Relaxed point defects in Mg2GeS4 (Pnma)

Each is one defect in a periodic cell, named by the atoms that it adds and removes. Nearby atoms may have rearranged, and its site needn't be the most stable one. Unless it was free, the lattice is the bulk crystal's, which may come from another functional.

Cu in place of one Mg atom (CuGe8Mg15S32, charge +2, atomic moments summing to 0.8 μB), relaxed in r2SCAN:
56
Lattice="0 7.4636 -6.0233 0 7.4636 6.0233 12.8275 0 0" pbc="T T T"
S 1.951 7.392 -4.657
S 11.964 5.74 -4.631
S 8.536 7.362 -4.512
S 5.198 9.309 -4.36
Ge 1.131 5.584 -3.558
Mg 9.789 5.659 -2.989
Mg 6.396 7.466 -3.005
Mg 2.965 9.426 -3.034
Ge 11.693 9.293 -2.474
S 7.578 5.603 -1.654
S 4.224 7.605 -1.55
S 7.309 1.867 -1.488
S 4.244 3.57 -1.513
S 10.713 3.612 -1.513
S 10.693 7.569 -1.489
S 0.898 9.329 -1.549
S 7.285 9.328 -1.482
S 10.683 11.03 -1.504
S 4.276 11.086 -1.521
S 1.175 5.58 -1.378
S 1.176 13.094 -1.335
Ge 5.281 1.85 -0.527
Ge 5.259 9.325 -0.544
Mg 3.503 13.049 -0.066
Mg 12.821 3.744 0.037
Mg 3.494 5.612 -0.041
Mg 0 7.465 -0.004
Mg 9.335 9.317 0.034
Mg 0.007 11.185 -0.045
Mg 9.325 1.88 0.058
Ge 7.569 5.604 0.539
Ge 7.547 13.079 0.52
S 11.653 1.833 1.325
S 11.652 9.348 1.371
S 8.552 3.843 1.515
S 2.145 3.898 1.495
S 5.542 5.602 1.476
S 11.93 5.599 1.541
S 8.605 7.324 1.544
S 2.136 7.361 1.48
S 2.115 11.317 1.506
S 8.584 11.36 1.506
S 5.519 13.062 1.481
S 5.25 9.326 1.649
Ge 1.136 5.636 2.464
Mg 6.414 3.733 3.009
Mg 9.864 5.503 3.026
Mg 6.432 7.464 2.999
Mg 3.039 9.27 2.983
Mg 6.414 11.197 3.008
Ge 11.698 9.345 3.551
S 7.631 5.621 4.353
S 4.292 7.567 4.505
S 10.877 7.537 4.65
S 0.865 9.188 4.624
Cu 0.001 7.463 6.019

Ti in place of one Ge atom (Ge7Mg16S32Ti), loosely relaxed in r2SCAN:
56
Lattice="0 7.4636 -6.0233 0 7.4636 6.0233 12.8275 0 0" pbc="T T T"
Mg 12.816 7.464 -6.02
S 11.939 5.594 -4.482
S 2.129 7.341 -4.525
S 8.563 7.326 -4.517
S 5.231 9.329 -4.351
Ge 1.138 5.599 -3.533
Mg 2.952 9.324 -3.051
Mg 6.406 3.728 -2.998
Mg 9.864 5.595 -2.985
Mg 6.421 7.456 -3.029
Ge 11.688 9.328 -2.478
S 7.597 5.606 -1.668
S 4.25 7.535 -1.56
S 4.251 11.123 -1.556
S 7.304 1.865 -1.466
S 4.269 3.6 -1.499
S 10.68 3.6 -1.497
S 10.695 7.587 -1.494
S 0.894 9.329 -1.533
S 7.342 9.328 -1.518
S 10.693 11.068 -1.493
S 1.173 5.591 -1.338
S 1.173 13.065 -1.337
Ti 5.258 9.329 -0.592
Ge 5.275 1.863 -0.523
Mg 9.377 1.865 0.03
Mg 12.818 3.73 0.004
Mg 3.438 5.574 -0.025
Mg 0.006 7.461 0.007
Mg 9.392 9.329 0.023
Mg 0.006 11.196 0.006
Mg 3.439 13.083 -0.026
Ge 7.554 5.608 0.527
Ge 7.554 13.052 0.528
S 11.639 1.866 1.35
S 11.652 9.33 1.346
S 2.132 3.854 1.498
S 8.56 3.869 1.506
S 5.525 5.602 1.474
S 11.939 5.599 1.541
S 2.149 7.325 1.506
S 8.557 7.341 1.518
S 2.151 11.332 1.505
S 8.555 11.317 1.517
S 5.524 13.057 1.474
S 5.227 9.331 1.669
Ge 1.138 5.594 2.491
Mg 6.42 3.739 2.994
Mg 9.865 5.598 3.039
Mg 6.406 7.468 3.024
Mg 2.972 9.329 3.002
Ge 11.689 9.33 3.542
S 7.596 5.59 4.355
S 4.267 7.593 4.521
S 10.682 7.595 4.525
S 0.885 9.329 4.494

Ti in place of one Ge atom (Ge7Mg16S32Ti, charge +2), loosely relaxed in r2SCAN:
56
Lattice="0 7.4636 -6.0233 0 7.4636 6.0233 12.8275 0 0" pbc="T T T"
S 8.655 7.204 -4.555
S 2.084 7.255 -4.541
S 5.185 9.13 -4.229
Ge 1.124 5.49 -3.54
Mg 2.744 9.226 -3.237
Mg 6.781 7.607 -2.988
Mg 9.946 5.592 -2.915
Mg 6.391 3.625 -2.811
Ge 11.646 9.305 -2.537
S 7.556 5.596 -1.728
S 4.422 11.437 -1.656
S 10.665 3.564 -1.568
S 0.842 9.286 -1.605
S 10.696 7.549 -1.523
S 10.677 11.04 -1.533
S 4.256 3.497 -1.39
S 1.269 5.575 -1.352
S 7.328 9.379 -1.428
S 1.109 13.031 -1.363
S 7.307 1.778 -1.339
S 3.923 9.545 -0.985
Ge 5.263 1.737 -0.438
Mg 12.791 3.711 -0.067
Mg 9.452 9.25 -0.05
Mg 3.308 13.137 -0.051
Mg 9.437 1.86 -0.017
Mg 0.03 7.43 -0.034
Mg 12.817 11.14 -0.035
Mg 12.754 14.879 -0.025
Ti 5.864 10.432 0.072
Mg 3.387 5.284 0.156
Ge 7.569 5.603 0.492
Ge 7.602 13.004 0.469
S 11.62 1.833 1.296
S 11.669 9.285 1.296
S 5.51 12.724 1.298
S 8.583 3.848 1.44
S 5.543 5.595 1.426
S 8.286 11.075 1.375
S 2.042 3.76 1.53
S 11.931 5.577 1.473
S 2.196 7.237 1.468
S 8.574 7.309 1.486
S 2.171 11.273 1.465
S 11.924 12.983 1.533
S 5.247 9.213 1.847
Ge 1.089 5.569 2.475
Mg 6.508 3.64 2.854
Mg 9.907 5.564 2.99
Mg 2.943 9.258 3.006
Mg 6.485 7.414 3.071
Ge 11.686 9.278 3.483
S 7.634 5.536 4.313
S 4.282 7.513 4.538
S 10.658 7.563 4.476
S 0.867 9.288 4.464

Ti in place of one Ge atom (Ge7Mg16S32Ti, charge +4), relaxed in r2SCAN:
56
Lattice="0 7.4636 -6.0233 0 7.4636 6.0233 12.8275 0 0" pbc="T T T"
S 2.11 7.329 -4.586
S 8.565 7.275 -4.59
S 5.289 9.318 -4.316
Ge 1.141 5.605 -3.522
Mg 6.351 7.303 -3.257
Mg 2.882 9.27 -3.31
Mg 9.927 5.569 -3.021
Mg 6.577 3.813 -2.886
Ge 11.715 9.325 -2.484
S 7.665 5.797 -1.72
S 4.155 7.354 -1.741
S 4.396 3.588 -1.543
S 10.692 3.594 -1.51
S 10.744 7.611 -1.492
S 1.101 9.352 -1.484
S 10.81 11.07 -1.475
S 0.883 1.86 -1.431
S 1.314 13.105 -1.388
S 1.189 5.577 -1.334
S 4.192 10.97 -1.324
Ge 5.376 1.853 -0.55
S 5.755 9.935 -0.457
Ti 3.476 8.825 -0.264
Mg 3.476 5.438 -0.122
Mg 9.451 1.844 0
Mg 12.798 3.758 -0.016
Mg 0.031 7.454 -0.041
Mg 0.103 11.232 0.015
Mg 3.476 13.234 0.003
Mg 12.785 14.899 -0.008
Mg 9.731 9.343 0.196
Ge 7.634 5.713 0.468
Ge 7.618 12.957 0.477
S 11.723 1.882 1.373
S 8.631 3.931 1.405
S 5.563 5.739 1.367
S 2.255 7.489 1.432
S 5.152 9.304 1.402
S 11.882 9.337 1.378
S 5.56 12.896 1.385
S 2.248 3.916 1.478
S 12.033 5.644 1.538
S 8.595 7.427 1.505
S 8.573 11.227 1.508
S 2.238 11.366 1.523
S 11.974 13.042 1.518
Ge 1.197 5.587 2.472
Mg 6.449 3.85 2.614
Mg 9.935 5.61 3.025
Mg 6.594 7.348 3.124
Mg 2.842 9.474 3.177
Ge 11.724 9.328 3.566
S 7.635 5.354 4.299
S 4.353 7.641 4.419
S 10.706 7.578 4.511
S 7.379 9.311 4.519

Ti in place of one Ge atom (Ge7Mg16S32Ti, charge -2), loosely relaxed in r2SCAN:
56
Lattice="0 7.4636 -6.0233 0 7.4636 6.0233 12.8275 0 0" pbc="T T T"
S 11.964 5.607 -4.475
S 2.166 7.344 -4.521
S 8.582 7.317 -4.514
S 5.22 9.318 -4.331
Ge 1.15 5.614 -3.535
Mg 6.399 3.711 -2.982
Mg 6.452 7.454 -3.021
Mg 2.874 9.32 -2.962
Mg 9.893 5.656 -2.915
Ge 11.526 9.308 -2.504
S 10.684 3.611 -1.59
S 7.55 5.581 -1.645
S 4.271 3.58 -1.487
S 4.286 7.52 -1.548
S 7.382 9.318 -1.526
S 4.287 11.114 -1.547
S 7.313 1.854 -1.443
S 0.93 9.319 -1.441
S 1.216 5.571 -1.336
S 1.21 13.063 -1.337
S 10.61 7.33 -1.215
S 10.609 11.29 -1.231
Ti 5.297 9.316 -0.587
Ge 5.286 1.854 -0.502
Mg 12.819 3.704 -0.059
Mg 9.504 1.854 -0.018
Mg 3.445 5.562 -0.005
Mg 12.819 7.45 -0.036
Mg 9.47 9.315 0.007
Mg 12.815 11.189 -0.039
Mg 3.444 13.075 -0.01
Ge 7.574 5.618 0.553
Ge 7.575 13.022 0.555
S 11.72 1.859 1.045
S 11.684 9.32 1.328
S 2.165 3.829 1.503
S 8.579 3.859 1.505
S 5.529 5.579 1.491
S 11.965 5.569 1.546
S 2.164 7.289 1.493
S 2.167 11.35 1.491
S 5.528 13.06 1.49
S 8.512 7.351 1.577
S 8.515 11.288 1.576
S 5.227 9.32 1.695
Ge 1.148 5.558 2.488
Mg 2.97 9.319 2.939
Mg 6.452 3.721 3
Mg 6.399 7.462 3.042
Mg 9.895 5.515 3.104
Ge 11.705 9.318 3.507
S 7.554 5.593 4.38
S 10.686 7.559 4.43
S 0.938 9.318 4.393
S 4.269 7.592 4.534
Mg 12.818 7.471 5.967

Ti in place of one Ge atom (Ge7Mg16S32Ti, charge -4), loosely relaxed in r2SCAN:
56
Lattice="0 7.4636 -6.0233 0 7.4636 6.0233 12.8275 0 0" pbc="T T T"
S 5.511 5.652 -4.559
S 8.504 7.384 -4.581
S 11.928 5.602 -4.508
S 2.029 7.451 -4.477
S 5.122 9.334 -3.681
Ge 1.113 5.655 -3.505
Mg 9.877 5.735 -3.014
Mg 6.412 7.44 -2.943
Mg 6.41 11.226 -2.941
Mg 2.856 9.328 -2.816
Ge 12.087 9.349 -2.641
S 10.661 3.665 -1.653
S 7.604 5.56 -1.713
S 4.281 3.604 -1.594
S 10.798 7.586 -1.514
S 10.781 11.09 -1.497
S 4.276 7.325 -1.415
S 7.439 9.327 -1.434
S 4.286 11.331 -1.4
S 1.124 5.559 -1.309
S 1.12 13.094 -1.308
S 1.352 9.328 -0.931
Ti 5.221 9.326 -0.819
Ge 5.435 1.843 -0.406
Mg 9.286 1.864 -0.215
Mg 9.52 9.33 -0.113
Mg 12.695 0.067 -0.021
Mg 12.697 3.66 -0.02
Mg 3.42 5.427 -0.047
Mg 0.038 7.475 -0.004
Mg 0.039 11.181 0.003
Mg 3.417 13.229 -0.048
Ge 7.53 5.575 0.488
Ge 7.527 13.085 0.489
S 11.375 1.863 1.018
S 11.649 9.329 1.322
S 8.499 3.809 1.442
S 2.035 3.744 1.547
S 5.516 5.552 1.46
S 11.927 5.586 1.514
S 2.148 7.218 1.547
S 8.556 7.281 1.452
S 5.186 9.335 1.502
S 2.155 11.44 1.55
S 8.545 11.376 1.454
Ge 1.113 5.538 2.517
Mg 6.338 7.513 2.915
Mg 6.336 11.151 2.924
Mg 9.874 5.463 3.011
Mg 3.063 9.33 2.989
Ge 11.656 9.33 3.501
S 7.429 9.329 4.198
S 7.599 5.641 4.31
S 10.663 7.531 4.367
S 4.269 7.571 4.404
S 0.874 9.329 4.415

Ti in place of one Ge atom (Ge7Mg16S32Ti, charge -3, atomic moments summing to 0.8 μB), relaxed in r2SCAN:
56
Lattice="0 7.4636 -6.0233 0 7.4636 6.0233 12.8275 0 0" pbc="T T T"
S 11.966 5.607 -4.471
S 2.171 7.34 -4.545
S 8.591 7.31 -4.496
S 5.225 9.318 -4.319
Ge 1.156 5.623 -3.546
Mg 6.39 3.698 -2.97
Mg 6.439 7.457 -2.969
Mg 6.431 11.177 -2.952
Mg 9.889 5.657 -2.901
Mg 2.883 9.318 -2.925
Ge 11.391 9.312 -2.527
S 10.697 3.61 -1.59
S 7.556 5.553 -1.636
S 4.259 7.488 -1.594
S 4.252 11.133 -1.575
S 0.816 9.317 -1.518
S 7.401 9.312 -1.541
S 7.333 1.856 -1.393
S 4.271 3.59 -1.45
S 1.205 5.566 -1.346
S 1.199 13.067 -1.345
S 10.612 7.288 -1.179
S 10.601 11.332 -1.185
Ge 5.291 1.858 -0.477
Ti 5.273 9.3 -0.534
Mg 0.012 3.703 -0.066
Mg 12.803 11.185 -0.051
Mg 9.528 1.855 0.012
Mg 3.47 5.617 -0.034
Mg 12.809 7.449 -0.048
Mg 9.424 9.31 -0.025
Mg 3.467 13.018 -0.039
Ge 7.581 5.619 0.564
Ge 7.585 13.019 0.561
S 11.767 1.856 1.033
S 11.667 9.318 1.323
S 2.175 3.832 1.479
S 8.582 3.862 1.527
S 5.543 5.578 1.497
S 2.158 7.294 1.491
S 2.159 11.342 1.488
S 5.546 13.066 1.492
S 11.966 5.562 1.551
S 8.516 7.352 1.592
S 8.518 11.285 1.589
S 5.259 9.337 1.785
Ge 1.156 5.544 2.478
Mg 3.022 9.319 2.943
Mg 6.386 7.486 3.049
Mg 9.888 5.512 3.12
Ge 11.715 9.317 3.503
S 7.559 5.625 4.387
S 10.698 7.56 4.43
S 0.957 9.319 4.37
S 4.271 7.587 4.572
Mg 0.009 7.469 5.958

Ti in place of one Ge atom (Ge7Mg16S32Ti, charge -1, atomic moments summing to 0.8 μB), loosely relaxed in r2SCAN:
56
Lattice="0 7.4636 -6.0233 0 7.4636 6.0233 12.8275 0 0" pbc="T T T"
S 11.935 5.597 -4.483
S 2.129 7.348 -4.53
S 8.561 7.316 -4.517
S 5.242 9.329 -4.352
Ge 1.144 5.612 -3.54
Mg 9.851 5.592 -2.991
Mg 6.413 7.463 -2.992
Mg 3.018 9.33 -2.982
Mg 6.413 11.196 -2.994
Ge 11.691 9.329 -2.475
S 7.597 5.581 -1.671
S 4.243 7.486 -1.596
S 7.408 9.328 -1.602
S 4.245 11.174 -1.595
S 4.261 3.609 -1.463
S 10.68 3.594 -1.5
S 10.707 7.578 -1.501
S 0.892 9.328 -1.534
S 10.705 11.079 -1.5
S 7.306 1.864 -1.438
S 1.165 5.587 -1.344
S 1.164 13.069 -1.343
Ti 5.29 9.33 -0.559
Ge 5.267 1.864 -0.511
Mg 3.458 5.619 -0.051
Mg 3.459 13.041 -0.051
Mg 0 0.002 0.002
Mg 9.366 1.864 0.044
Mg 0.001 3.728 0.001
Mg 0.012 7.459 0.004
Mg 9.337 9.329 -0.025
Mg 0.012 11.199 0.003
Ge 7.543 5.609 0.523
Ge 7.543 13.051 0.524
S 11.638 1.867 1.349
S 11.63 9.331 1.332
S 2.131 3.847 1.491
S 8.558 3.878 1.505
S 5.528 5.594 1.481
S 11.936 5.595 1.54
S 2.14 7.323 1.511
S 8.554 7.34 1.509
S 2.142 11.337 1.508
S 8.55 11.317 1.508
S 5.528 13.064 1.482
S 5.191 9.328 1.774
Ge 1.144 5.582 2.483
Mg 9.851 5.6 3.033
Mg 6.38 7.495 3.015
Mg 3.01 9.33 3.006
Mg 6.379 11.162 3.016
Ge 11.688 9.329 3.529
S 7.597 5.613 4.352
S 10.683 7.598 4.522
S 0.885 9.328 4.478
S 4.26 7.583 4.557

Ti in place of one Ge atom (Ge7Mg16S32Ti, charge +1, atomic moments summing to 0.8 μB), loosely relaxed in r2SCAN:
56
Lattice="0 7.4636 -6.0233 0 7.4636 6.0233 12.8275 0 0" pbc="T T T"
S 8.668 7.24 -4.542
S 2.096 7.264 -4.53
S 5.178 9.146 -4.246
Ge 1.128 5.496 -3.542
Mg 2.801 9.233 -3.18
Mg 6.728 7.558 -3.017
Mg 6.38 3.596 -2.855
Mg 9.908 5.555 -2.946
Ge 11.635 9.284 -2.534
S 7.555 5.559 -1.725
S 4.415 11.468 -1.682
S 10.676 3.558 -1.563
S 0.824 9.28 -1.604
S 10.692 7.521 -1.529
S 7.327 9.314 -1.496
S 10.671 11.031 -1.54
S 4.254 3.512 -1.391
S 1.11 13.031 -1.355
S 7.307 1.774 -1.334
S 1.264 5.574 -1.349
S 3.876 9.609 -0.962
Ge 5.254 1.743 -0.447
Mg 12.799 3.704 -0.067
Mg 9.381 9.243 -0.105
Mg 9.427 1.861 -0.009
Mg 0.019 7.428 -0.033
Mg 12.813 11.135 -0.035
Mg 3.349 13.115 -0.044
Mg 12.771 14.887 -0.024
Ti 5.926 10.494 0.068
Mg 3.394 5.269 0.173
Ge 7.569 5.595 0.491
Ge 7.608 13.044 0.489
S 11.622 1.83 1.294
S 11.639 9.282 1.289
S 8.584 3.844 1.448
S 5.552 5.566 1.435
S 8.359 11.141 1.396
S 5.527 12.846 1.358
S 2.031 3.743 1.536
S 11.927 5.571 1.48
S 2.188 7.224 1.47
S 8.579 7.3 1.483
S 2.161 11.275 1.459
S 11.925 12.988 1.533
S 5.262 9.202 1.867
Ge 1.089 5.558 2.483
Mg 6.508 3.595 2.888
Mg 9.89 5.559 2.992
Mg 2.997 9.26 2.974
Mg 6.463 7.423 3.058
Ge 11.691 9.275 3.476
S 7.626 5.538 4.33
S 0.879 9.287 4.444
S 4.267 7.516 4.547
S 10.666 7.561 4.476

Ti in place of one Ge atom (Ge7Mg16S32Ti, charge +3, atomic moments summing to 0.7 μB), loosely relaxed in r2SCAN:
56
Lattice="0 7.4636 -6.0233 0 7.4636 6.0233 12.8275 0 0" pbc="T T T"
S 8.688 7.207 -4.549
S 2.035 7.263 -4.533
S 5.171 9.131 -4.22
Ge 1.1 5.48 -3.533
Mg 2.679 9.231 -3.286
Mg 6.771 7.57 -3.031
Mg 9.966 5.595 -2.895
Mg 6.386 3.641 -2.771
Ge 11.654 9.304 -2.537
S 7.571 5.598 -1.73
S 10.666 3.554 -1.575
S 0.858 9.276 -1.589
S 4.426 11.45 -1.63
S 10.716 7.547 -1.522
S 10.661 11.026 -1.533
S 4.239 3.484 -1.389
S 1.264 5.561 -1.352
S 7.267 9.358 -1.42
S 1.132 12.996 -1.358
S 7.295 1.769 -1.336
S 4.001 9.571 -1.055
Ge 5.25 1.729 -0.439
Mg 12.784 3.706 -0.067
Mg 9.455 9.223 -0.057
Mg 9.448 1.855 -0.031
Mg 0.031 7.418 -0.023
Mg 12.801 11.127 -0.022
Mg 3.295 13.211 0.022
Mg 12.731 14.863 -0.025
Mg 3.397 5.288 0.148
Ti 5.918 10.506 0.134
Ge 7.583 5.607 0.491
Ge 7.621 13.038 0.456
S 11.632 1.829 1.3
S 11.667 9.273 1.295
S 8.234 11.06 1.332
S 5.518 12.781 1.306
S 8.626 3.858 1.42
S 5.556 5.574 1.438
S 2.047 3.772 1.517
S 11.938 5.576 1.485
S 2.209 7.239 1.469
S 8.565 7.323 1.487
S 2.181 11.274 1.469
S 11.911 12.962 1.528
S 5.223 9.255 1.842
Ge 1.097 5.571 2.474
Mg 6.584 3.614 2.812
Mg 9.918 5.571 2.992
Mg 2.902 9.261 3.019
Mg 6.479 7.416 3.061
Ge 11.684 9.266 3.479
S 7.622 5.529 4.303
S 4.273 7.501 4.53
S 10.653 7.554 4.475
S 0.856 9.264 4.473
